Relaxed crystal structures

PNH2F2 (P21/c), relaxed in r2SCAN+D4:
{"group": "P2_1/c", "cell": {"a": 5.156, "b": 12.381, "c": 4.774, "beta": 114.37}, "sites": [["P", "4e", 0.2186, 0.0859, 0.3614], ["N", "4e", 0.0662, 0.6634, 0.2657], ["H", "4e", 0.0815, 0.7259, 0.411], ["H", "4e", 0.2545, 0.6257, 0.3174], ["F", "4e", 0.3045, 0.0848, 0.07], ["F", "4e", 0.4524, 0.1752, 0.5423]]}

C3PN3 (R3m), relaxed in r2SCAN+D4:
{"group": "R3m", "cell": {"a": 9.541, "c": 3.997}, "sites": [["P", "3a", 0, 0, 0.5], ["C", "9b", 0.9075, 0.0925, 0.2683], ["N", "9b", 0.8457, 0.1543, 0.1332]]}

P3NF6 (P63/m), relaxed in r2SCAN+D4:
{"group": "P6_3/m", "cell": {"a": 6.417, "c": 8.931}, "sites": [["N", "2c", "1/3", "2/3", 0.25], ["P", "6h", 0.6384, 0.8702, 0.25], ["F", "12i", 0.6469, 1.0394, 0.3818]]}

NH4PCl4 (P-1), relaxed in r2SCAN+D4:
{"group": "P-1", "cell": {"a": 5.901, "b": 5.554, "c": 11.774, "alpha": 90.34, "beta": 92.02, "gamma": 93.66}, "sites": [["P", "2i", 0.066, 0.0735, 0.3268], ["Cl", "2i", 0.752, 0.7494, 0.1215], ["Cl", "2i", 0.2198, 0.2401, 0.1874], ["Cl", "2i", 0.2408, 0.2628, 0.4576], ["Cl", "2i", 0.7698, 0.2444, 0.3254], ["N", "2i", 0.2457, 0.7521, 0.0099], ["H", "2i", 0.3912, 0.7556, 0.0613], ["H", "2i", 0.1018, 0.7467, 0.0575], ["H", "2i", 0.2481, 0.9071, 0.9611], ["H", "2i", 0.2418, 0.6001, 0.9583]]}

(PF3)(NH3) (Cm), relaxed in r2SCAN+D4:
{"group": "Cm", "cell": {"a": 6.898, "b": 6.524, "c": 4.913, "beta": 112.14}, "sites": [["P", "2a", 0, 0, 0], ["F", "2a", 0.8207, 0, 0.6704], ["F", "4b", 0.1233, 0.184, 0.9227], ["N", "2a", 0.3226, 0, 0.4482], ["H", "2a", 0.2853, 0, 0.6289], ["H", "4b", 0.414, 0.1248, 0.4651]]}

NH4P (P21/c), relaxed in r2SCAN+D4:
{"group": "P2_1/c", "cell": {"a": 5.236, "b": 11.771, "c": 4.502, "beta": 116.85}, "sites": [["P", "4e", 0.2477, 0.0851, 0.3788], ["N", "4e", 0.9449, 0.1645, 0.2691], ["H", "4e", 0.91, 0.2238, 0.0883], ["H", "4e", 0.7718, 0.1145, 0.2125], ["H", "4e", 0.2785, 0.0813, 0.079], ["H", "4e", 0.4551, 0.1723, 0.5194]]}

NH4P (P21/c), relaxed in r2SCAN:
{"group": "P2_1/c", "cell": {"a": 5.353, "b": 11.85, "c": 4.619, "beta": 115.92}, "sites": [["P", "4e", 0.2481, 0.0856, 0.3822], ["N", "4e", 0.9548, 0.1653, 0.2788], ["H", "4e", 0.921, 0.2234, 0.1015], ["H", "4e", 0.7864, 0.116, 0.2283], ["H", "4e", 0.2798, 0.0807, 0.0906], ["H", "4e", 0.4506, 0.1719, 0.5148]]}

C3PO3N3 (R3m), relaxed in r2SCAN+D4:
{"group": "R3m", "cell": {"a": 11.932, "c": 3.793}, "sites": [["P", "3a", 0, 0, 0.5], ["N", "9b", 0.0718, 0.9282, 0.2786], ["C", "9b", 0.1275, 0.8725, 0.3716], ["O", "9b", 0.1828, 0.8172, 0.4361]]}

PNH3F (P21/c), relaxed in r2SCAN+D4:
{"group": "P2_1/c", "cell": {"a": 5.193, "b": 11.685, "c": 4.777, "beta": 114.67}, "sites": [["P", "4e", 0.2235, 0.0918, 0.3652], ["N", "4e", 0.9159, 0.1611, 0.2425], ["H", "4e", 0.8896, 0.2325, 0.1112], ["H", "4e", 0.742, 0.1103, 0.1679], ["F", "4e", 0.2892, 0.0839, 0.0557], ["H", "4e", 0.3982, 0.1901, 0.481]]}

PNH3F (P21/c), relaxed in r2SCAN+D4:
{"group": "P2_1/c", "cell": {"a": 5.251, "b": 11.692, "c": 4.502, "beta": 109.68}, "sites": [["P", "4e", 0.233, 0.0794, 0.3529], ["N", "4e", 0.9397, 0.1453, 0.1939], ["H", "4e", 0.8975, 0.2015, 0.0129], ["H", "4e", 0.7805, 0.1176, 0.2514], ["H", "4e", 0.3311, 0.0959, 0.0978], ["F", "4e", 0.4286, 0.1768, 0.5762]]}

PNH3F (Pc), relaxed in r2SCAN+D4:
{"group": "Pc", "cell": {"a": 5.182, "b": 11.897, "c": 4.713, "beta": 115.04}, "sites": [["P", "2a", 0.2186, 0.8281, 0.3614], ["N", "2a", 0.9359, 0.9095, 0.252], ["H", "2a", 0.9161, 0.9762, 0.1081], ["H", "2a", 0.7487, 0.8703, 0.2039], ["F", "2a", 0.2891, 0.8341, 0.0573], ["F", "2a", 0.4578, 0.9185, 0.5521], ["P", "2a", 0.7575, 0.6534, 0.6289], ["N", "2a", 0.0716, 0.5806, 0.7762], ["H", "2a", 0.1016, 0.5283, 0.96], ["H", "2a", 0.2399, 0.6327, 0.8269], ["H", "2a", 0.7026, 0.6732, 0.8983], ["H", "2a", 0.5672, 0.5608, 0.5304]]}

NH4P (P21/c), relaxed in r2SCAN+D4:
{"group": "P2_1/c", "cell": {"a": 5.307, "b": 4.303, "c": 11.554, "beta": 90.28}, "sites": [["P", "4e", 0.2146, 0.117, 0.0876], ["N", "4e", 0.4822, 0.225, 0.1589], ["H", "4e", 0.5233, 0.9062, 0.2837], ["H", "4e", 0.6323, 0.2346, 0.1055], ["H", "4e", 0.0646, 0.3912, 0.0899], ["H", "4e", 0.0786, -0.0242, 0.1794]]}

NH4P (P41), relaxed in r2SCAN+D4:
{"group": "P4_1", "cell": {"a": 8.047, "c": 4.325}, "sites": [["P", "4a", 0.145, 0.086, 0], ["H", "4a", 0.1178, 0.2085, 0.7683], ["N", "4a", 0.518, 0.2401, 0.6555], ["H", "4a", 0.6133, 0.3225, 0.6863], ["H", "4a", 0.5684, 0.128, 0.6034], ["H", "4a", 0.4655, 0.2268, 0.8677]]}

NH4P (I-4), relaxed in r2SCAN+D4:
{"group": "I-4", "cell": {"a": 11.587, "c": 4.04}, "sites": [["P", "8g", 0.1082, -0.0678, 0.0984], ["H", "8g", 0.1734, -0.1049, 0.8193], ["N", "8g", 0.3405, 0.0735, 0.3965], ["H", "8g", 0.3486, 0.043, 0.6309], ["H", "8g", 0.414, 0.1182, 0.3403], ["H", "8g", 0.2745, 0.1307, 0.4044]]}
